Relaxed structures: In0.5625Ga0.4375As/In0.125Al0.8125Ga0.0625As0.5Sb0.5 on In0.125Al0.8125Ga0.0625As0.5Sb0.5(001)

Each layer is strained to the substrate's lattice, and an alloy is one quasirandom cell.

Bulk In0.5625Ga0.4375As, strained in its (001) plane (16 As, 7 Ga and 9 In atoms), relaxed in r2SCAN+rVV10:
32
Lattice="8.4315 0 0 0 8.4315 0 0 0 11.6501" pbc="T T T"
In 8.399 4.249 0.775
Ga 4.257 4.252 0.776
In 4.253 8.395 0.786
In 8.391 8.387 0.789
As 2.206 4.322 2.155
As 6.233 4.217 2.267
As 2.108 8.322 2.299
As 6.32 0.004 2.411
In 2.124 2.158 3.665
Ga 6.303 2.164 3.684
Ga 2.128 6.267 3.652
Ga 6.305 6.273 3.668
As 0.001 6.217 4.986
As 4.215 6.232 5.017
As 4.319 2.203 5.126
As 8.324 2.211 5.095
Ga 4.249 4.254 6.492
Ga 8.396 4.252 6.483
In 4.25 8.398 6.508
In 8.39 8.395 6.502
As 2.107 4.22 7.783
As 6.323 4.323 7.899
As 2.114 0.007 7.985
As 6.309 8.327 8.101
In 2.131 2.173 9.44
In 6.304 2.165 9.446
In 2.129 6.268 9.433
Ga 6.307 6.268 9.438
As 8.326 6.308 10.832
As 4.325 6.215 10.921
As 0.004 2.11 10.951
As 4.217 2.215 11.04

Bulk In0.125Al0.8125Ga0.0625As0.5Sb0.5, strained in its (001) plane (13 Al, 8 As, 1 Ga, 2 In and 8 Sb atoms), relaxed in r2SCAN+rVV10:
32
Lattice="8.4315 0 0 0 8.4315 0 0 0 11.8889" pbc="T T T"
In 4.094 0.111 0.719
Al 0.155 0.01 0.847
Al 4.199 4.098 0.846
Al 0.021 4.182 0.946
As 6.293 4.069 2.209
Sb 6.381 0.101 2.281
As 2.145 4.18 2.292
As 2.068 0.026 2.385
Al 2.194 6.302 3.643
Al 2.11 2.127 3.736
In 6.219 6.193 3.741
Al 6.319 2.221 3.834
As 4.18 2.142 5.146
As 0.032 2.17 5.142
Sb 0.107 6.296 5.25
As 4.073 6.298 5.226
Ga 4.18 0.022 6.512
Al 0.009 0.158 6.582
Al 4.092 4.2 6.584
Al 0.125 4.085 6.693
Sb 2.129 0.045 8.148
Sb 6.282 0.047 8.11
As 2.138 4.161 8.103
Sb 6.303 4.184 8.085
Al 2.097 6.184 9.522
Al 2.217 2.243 9.639
Al 6.348 6.315 9.634
Al 6.215 2.137 9.747
As 4.173 2.254 11.114
Sb 4.187 6.201 11.124
Sb 0.048 2.133 11.171
Sb 0.047 6.282 11.209

A superlattice of the two layers (19 Al, 38 As, 12 Ga, 17 In and 10 Sb atoms), relaxed in r2SCAN:
96
Lattice="8.4315 0 0 0 8.4315 0 0 0 35.3082" pbc="T T T"
In 4.208 0.011 0.696
Ga 4.182 4.206 0.691
In 8.409 0.087 0.77
In 0.001 4.139 0.781
As 6.196 4.197 2.178
As 2.211 4.257 2.181
As 6.289 0.027 2.331
As 2.113 8.369 2.292
Ga 2.12 6.27 3.606
Ga 6.293 6.273 3.592
In 2.136 2.142 3.731
Ga 6.269 2.167 3.65
As 8.416 6.22 4.946
As 4.214 6.234 4.98
As 8.294 2.209 5.083
As 4.336 2.199 5.158
Ga 4.251 4.268 6.489
Ga 8.385 4.256 6.468
In 4.254 8.38 6.513
In 8.377 8.389 6.496
As 2.102 4.226 7.783
As 6.321 4.329 7.906
As 2.109 0.006 7.988
As 6.307 8.325 8.113
In 2.136 2.178 9.457
In 6.307 2.168 9.462
In 2.133 6.268 9.451
Ga 6.308 6.268 9.451
As 8.324 6.308 10.843
As 4.336 6.209 10.949
As 0.005 2.107 10.978
As 4.225 2.219 11.077
In 8.39 4.258 12.447
Ga 4.28 4.257 12.484
In 4.266 8.387 12.471
In 8.391 8.374 12.467
As 2.195 4.349 13.822
As 6.267 4.224 14.005
As 2.112 8.293 13.97
As 6.33 8.423 14.112
In 2.1 2.158 15.271
Ga 6.341 2.139 15.406
Ga 2.123 6.259 15.375
Ga 6.33 6.29 15.432
As 4.271 2.224 16.738
As 8.394 2.132 16.829
As 4.205 6.208 16.758
As 0.034 6.28 16.803
In 4.143 0.019 18.138
Al 0.104 8.424 18.132
Al 0.017 4.204 18.223
Al 4.216 4.189 18.205
As 6.319 4.109 19.549
As 2.128 4.2 19.604
As 2.026 0.019 19.687
Sb 6.418 0.074 19.682
Al 2.103 2.133 21.047
Al 2.166 6.308 20.98
In 6.248 6.177 21.144
Al 6.329 2.242 21.163
As 4.177 2.15 22.473
As 0.04 2.181 22.488
Sb 0.128 6.298 22.646
As 4.059 6.296 22.566
Ga 4.178 0.026 23.857
Al 0.014 0.175 23.946
Al 4.089 4.201 23.936
Al 0.133 4.079 24.063
Sb 2.134 0.048 25.511
Sb 6.281 0.052 25.47
As 2.143 4.158 25.473
Sb 6.304 4.184 25.452
Al 2.097 6.183 26.892
Al 2.214 2.241 27.009
Al 6.355 6.32 27.005
Al 6.216 2.136 27.119
As 4.168 2.258 28.478
Sb 4.188 6.198 28.496
Sb 0.052 2.123 28.557
Sb 0.053 6.289 28.598
In 4.083 0.115 29.97
Al 4.198 4.091 30.111
Al 0.173 0.013 30.15
Al 0.024 4.177 30.219
Sb 6.361 0.122 31.537
As 6.29 4.052 31.475
As 2.15 4.171 31.576
As 2.1 0.028 31.698
Al 2.228 6.28 32.947
In 6.174 6.2 32.964
Al 2.118 2.142 33.066
Al 6.308 2.218 33.128
As 0.009 2.135 34.415
Sb 0.069 6.311 34.428
As 4.196 2.214 34.49
As 4.102 6.218 34.547
